Relaxed structures from a DFT study of the 180° domain wall on (11-20) in wurtzite Al0.500Ga0.500N

They can include metastable forms and reference structures, such as a clean host or a free molecule. Learned potentials proposed many of the starting structures, and made any amorphous part.

The alloy with the wall at one place (60 Al, 60 Ga and 120 N atoms), relaxed in r2SCAN+rVV10:
240
Lattice="10.1654 0 0 0 10.8717 0 -0.0006 2.7183 23.6306" pbc="T T T"
N 2.849 2.954 0.823
Ga 4.831 3.004 0.847
Al 9.89 3.009 0.847
N 0.275 4.776 0.78
Ga 2.258 4.763 0.841
N 5.449 4.804 0.802
Al 7.364 4.771 0.835
Al 9.928 8.448 0.821
N 2.845 8.457 0.849
Ga 4.823 8.456 0.834
N 0.356 10.208 0.797
Al 2.271 10.23 0.836
N 7.97 3.012 0.89
N 8.023 8.436 0.861
Ga 7.386 10.225 0.853
N 5.408 10.263 0.872
N 0.372 7.533 2.341
N 2.883 0.285 2.369
Al 4.784 0.292 2.381
N 7.974 0.335 2.395
Ga 9.911 0.288 2.36
N 0.387 2.119 2.36
Al 2.276 2.081 2.374
N 5.442 2.06 2.421
Al 7.338 2.1 2.398
N 2.847 5.731 2.406
Ga 4.796 5.692 2.378
N 7.937 5.66 2.385
Ga 9.881 5.71 2.367
Al 2.259 7.524 2.365
N 5.423 7.514 2.388
Ga 7.352 7.503 2.396
N 2.912 3.013 3.904
N 5.458 4.75 3.944
Al 2.264 4.792 3.94
N 2.839 8.443 3.915
Ga 9.899 8.431 3.947
Al 2.29 10.249 3.931
N 0.397 10.252 3.946
N 5.377 10.29 3.944
Al 4.818 2.979 3.959
N 7.917 2.987 3.97
Ga 9.877 2.999 3.958
N 0.37 4.827 3.977
Al 7.349 4.792 3.954
Ga 4.79 8.44 3.963
N 7.953 8.423 3.994
Ga 7.325 10.254 3.958
Ga 2.286 2.088 5.512
N 5.418 2.09 5.524
Al 7.331 2.09 5.53
N 2.868 5.682 5.482
Ga 4.811 5.695 5.509
N 7.979 5.725 5.476
Al 9.88 5.703 5.51
Ga 2.24 7.516 5.517
N 5.477 7.514 5.522
Al 7.372 7.518 5.537
N 2.925 11.122 5.476
Ga 9.875 11.147 5.514
Al 4.819 11.162 5.517
N 0.339 2.104 5.559
N 0.292 7.495 5.559
N 7.926 11.172 5.555
N 0.295 4.777 7.043
N 5.456 10.261 7.048
N 2.924 2.967 7.129
Al 4.817 2.978 7.086
N 7.984 2.95 7.082
Al 9.881 2.989 7.094
Ga 2.253 4.793 7.093
N 5.407 4.762 7.093
Ga 7.356 4.797 7.079
N 2.878 8.396 7.125
Ga 4.819 8.43 7.098
N 7.961 8.428 7.101
Al 9.869 8.415 7.095
N 0.315 10.192 7.082
Ga 2.26 10.236 7.074
Al 7.351 10.233 7.086
N 5.469 2.114 8.627
Al 7.362 2.099 8.649
Ga 9.886 5.707 8.649
N 0.371 7.537 8.624
N 2.865 11.195 8.645
N 7.922 11.167 8.624
Ga 9.877 11.161 8.647
N 0.354 2.132 8.654
Al 2.254 2.102 8.664
N 2.846 5.723 8.698
Ga 4.803 5.714 8.669
N 7.933 5.735 8.681
Al 2.265 7.516 8.672
N 5.458 7.546 8.703
Al 7.349 7.526 8.656
Ga 4.813 11.157 8.65
N 2.829 2.998 10.23
Ga 4.787 2.991 10.217
N 7.996 3.022 10.179
Al 9.901 2.995 10.222
N 0.365 4.771 10.219
Al 2.256 4.8 10.235
N 5.466 4.802 10.247
Al 7.358 4.805 10.216
N 2.904 8.377 10.228
Al 4.805 8.423 10.239
N 7.938 8.385 10.223
Ga 9.885 8.419 10.227
N 0.344 10.244 10.221
Ga 2.285 10.232 10.223
Ga 7.322 10.228 10.214
N 5.369 10.222 10.264
N 5.412 2.042 11.791
N 0.352 2.126 11.796
Al 2.251 2.097 11.802
Ga 7.348 2.104 11.778
N 2.834 5.7 11.798
Ga 4.788 5.731 11.812
N 7.943 5.734 11.756
Ga 9.893 5.71 11.799
N 0.388 7.533 11.827
Al 2.275 7.505 11.792
Al 7.334 7.517 11.787
N 5.445 7.566 11.8
Al 4.796 11.14 11.815
N 2.909 11.204 11.789
N 7.965 11.154 11.784
Ga 9.896 11.161 11.804
N 2.822 2.985 13.348
Ga 4.806 3.003 13.34
Al 9.899 3.004 13.346
N 0.359 4.745 13.336
Al 2.27 4.76 13.334
Ga 7.365 4.782 13.33
N 2.925 8.412 13.291
N 7.988 8.416 13.293
Al 9.9 8.441 13.329
Al 4.83 8.458 13.337
Ga 2.303 10.216 13.331
Ga 7.363 10.217 13.345
N 7.986 2.984 13.366
N 5.386 4.809 13.384
N 0.325 10.194 13.35
N 5.371 10.242 13.361
Al 2.967 2.081 15.001
N 4.882 2.059 15.04
Al 8.052 2.068 15.016
N 9.964 2.121 15.015
Ga 0.434 5.716 15.008
N 2.421 5.657 14.987
Al 5.505 5.726 15.019
N 7.41 5.721 15.021
Ga 2.979 7.478 14.993
N 4.965 7.499 14.953
Ga 8.043 7.507 15.014
N 10.023 7.524 14.965
Ga 0.406 11.182 15.015
N 2.377 11.195 15.003
Al 5.514 11.181 14.995
N 7.431 11.181 15.037
Al 0.444 2.991 16.545
N 2.336 3.021 16.504
Al 5.522 3.004 16.527
Al 3 4.79 16.54
N 4.905 4.795 16.546
Ga 5.538 8.421 16.54
Ga 2.997 10.237 16.543
N 4.931 10.25 16.511
Al 8.052 10.252 16.548
N 7.417 2.955 16.551
Ga 8.056 4.79 16.563
N 9.995 4.766 16.563
Ga 0.438 8.429 16.557
N 2.381 8.402 16.573
N 7.484 8.46 16.598
N 9.935 10.241 16.563
Ga 2.974 2.104 18.106
N 4.917 2.119 18.073
Al 8.072 2.092 18.108
N 9.976 2.135 18.116
Ga 0.467 5.708 18.134
N 2.423 5.706 18.106
Al 5.501 5.704 18.106
N 7.401 5.753 18.124
Al 2.982 7.512 18.122
N 4.873 7.485 18.116
Al 8.065 7.522 18.134
N 2.381 11.134 18.148
Ga 0.435 11.159 18.138
Ga 5.532 11.158 18.117
N 7.486 11.171 18.094
N 9.96 7.531 18.165
N 2.345 8.437 19.642
Al 0.428 2.984 19.692
N 2.323 3.039 19.677
Ga 5.538 2.994 19.677
N 7.49 2.953 19.684
Al 2.98 4.805 19.676
N 4.88 4.82 19.651
Ga 8.07 4.809 19.685
N 10.009 4.769 19.706
Al 0.441 8.428 19.698
Ga 5.527 8.429 19.683
N 7.476 8.393 19.697
Al 2.97 10.228 19.683
Ga 8.078 10.24 19.686
N 10.021 10.223 19.738
N 4.873 10.259 19.711
Ga 2.983 7.516 21.248
N 2.322 11.131 21.209
N 4.9 12.903 21.239
Ga 2.963 12.958 21.249
Ga 0.452 5.717 21.288
N 2.397 5.67 21.251
Ga 5.525 5.721 21.251
N 7.467 5.754 21.269
N 4.916 7.55 21.298
Al 8.081 7.529 21.267
N 9.975 7.557 21.259
Al 5.521 11.136 21.256
Al 0.439 11.151 21.274
N 7.413 11.189 21.254
Al 8.09 12.949 21.25
N 9.994 12.948 21.258
Al 0.44 3.001 22.798
N 2.355 3.012 22.828
Ga 5.498 2.997 22.785
N 7.475 2.972 22.767
Al 2.964 4.768 22.801
N 4.867 4.781 22.786
Ga 8.053 4.78 22.819
N 2.313 8.432 22.79
N 7.455 8.398 22.806
Al 0.412 8.457 22.796
Al 5.537 8.456 22.806
Ga 2.946 10.221 22.788
N 4.941 10.215 22.779
Ga 8.05 10.216 22.796
N 10.039 10.239 22.809
N 10.033 4.769 22.865
